Relaxed surfaces of La2Rh7 (R-3m)

Miller indices refer to the conventional cell with roughly a = 5.3 Å, c = 40.0 Å. A slab's termination, or an adsorbate's site, needn't be the most stable one. Unless it was free, the lattice is the bulk crystal's, which may come from another functional.

A (0001) slab (4 La and 14 Rh atoms), relaxed in RPBE with the first 9 atoms held:
18
Lattice="5.3762 0 0 -2.6881 4.6559 0 0 0 28.1844" pbc="T T F"
Rh 0 0 12.289
Rh 0 3.104 12.284
La 2.688 1.552 12.481
Rh 0 1.552 14.495
Rh -1.344 3.88 14.495
Rh 1.344 3.88 14.495
La 2.688 1.552 16.509
Rh 0 0 16.706
Rh 0 3.104 16.702
Rh 0 0 7.987
La 2.688 1.552 8.485
Rh 0 1.563 10.14
Rh -1.334 3.874 10.14
Rh 1.334 3.874 10.14
Rh 0 1.552 18.86
Rh -1.344 3.88 18.86
Rh 1.344 3.88 18.86
La 2.688 1.552 20.27

A (0001) slab with CO added as an adsorbate (1 C, 4 La, 1 O and 14 Rh atoms), relaxed in RPBE with the first 14 atoms held:
20
Lattice="5.3762 0 0 -2.6881 4.6559 0 0 0 28.1844" pbc="T T F"
Rh 0 0 6.737
La 2.688 1.552 7.235
Rh 0 1.563 8.89
Rh -1.334 3.874 8.89
Rh 1.334 3.874 8.89
Rh 0 0 11.039
Rh 0 3.104 11.034
La 2.688 1.552 11.231
Rh 0 1.552 13.245
Rh -1.344 3.88 13.245
Rh 1.344 3.88 13.245
La 2.688 1.552 15.259
Rh 0 0 15.456
Rh 0 3.104 15.452
Rh 0 1.543 17.664
Rh -1.352 3.884 17.664
Rh 1.352 3.884 17.664
C 0 3.104 19.048
La 2.688 1.552 19.193
O 0 3.104 20.313

A (0001) slab with CO added as an adsorbate (1 C, 4 La, 1 O and 14 Rh atoms), relaxed in RPBE with the first 13 atoms held:
20
Lattice="5.3762 0 0 -2.6881 4.6559 0 0 0 28.1844" pbc="T T F"
La 2.688 1.552 6.664
Rh 0 1.552 8.075
Rh -1.344 3.88 8.075
Rh 1.344 3.88 8.075
Rh 0 0 10.228
Rh 0 3.104 10.233
La 2.688 1.552 10.425
Rh 0 1.552 12.439
Rh -1.344 3.88 12.439
Rh 1.344 3.88 12.439
La 2.688 1.552 14.453
Rh 0 0 14.646
Rh 0 3.104 14.651
Rh 0 1.554 16.784
Rh -1.342 3.878 16.784
Rh 1.341 3.878 16.784
La 2.688 1.556 18.617
Rh 0 0.002 19.019
C 2.687 4.637 20.875
O 2.685 4.616 22.046

A (0001) slab (4 La and 14 Rh atoms), relaxed in RPBE with the first 13 atoms held:
18
Lattice="5.3762 0 0 -2.6881 4.6559 0 0 0 28.1844" pbc="T T F"
La 2.688 1.552 6.664
Rh 0 1.552 8.075
Rh -1.344 3.88 8.075
Rh 1.344 3.88 8.075
Rh 0 0 10.228
Rh 0 3.104 10.233
La 2.688 1.552 10.425
Rh 0 1.552 12.439
Rh -1.344 3.88 12.439
Rh 1.344 3.88 12.439
La 2.688 1.552 14.453
Rh 0 0 14.646
Rh 0 3.104 14.651
Rh 0 1.561 16.792
Rh -1.337 3.876 16.792
Rh 1.336 3.876 16.792
La 2.688 1.553 18.455
Rh 0 0 18.951
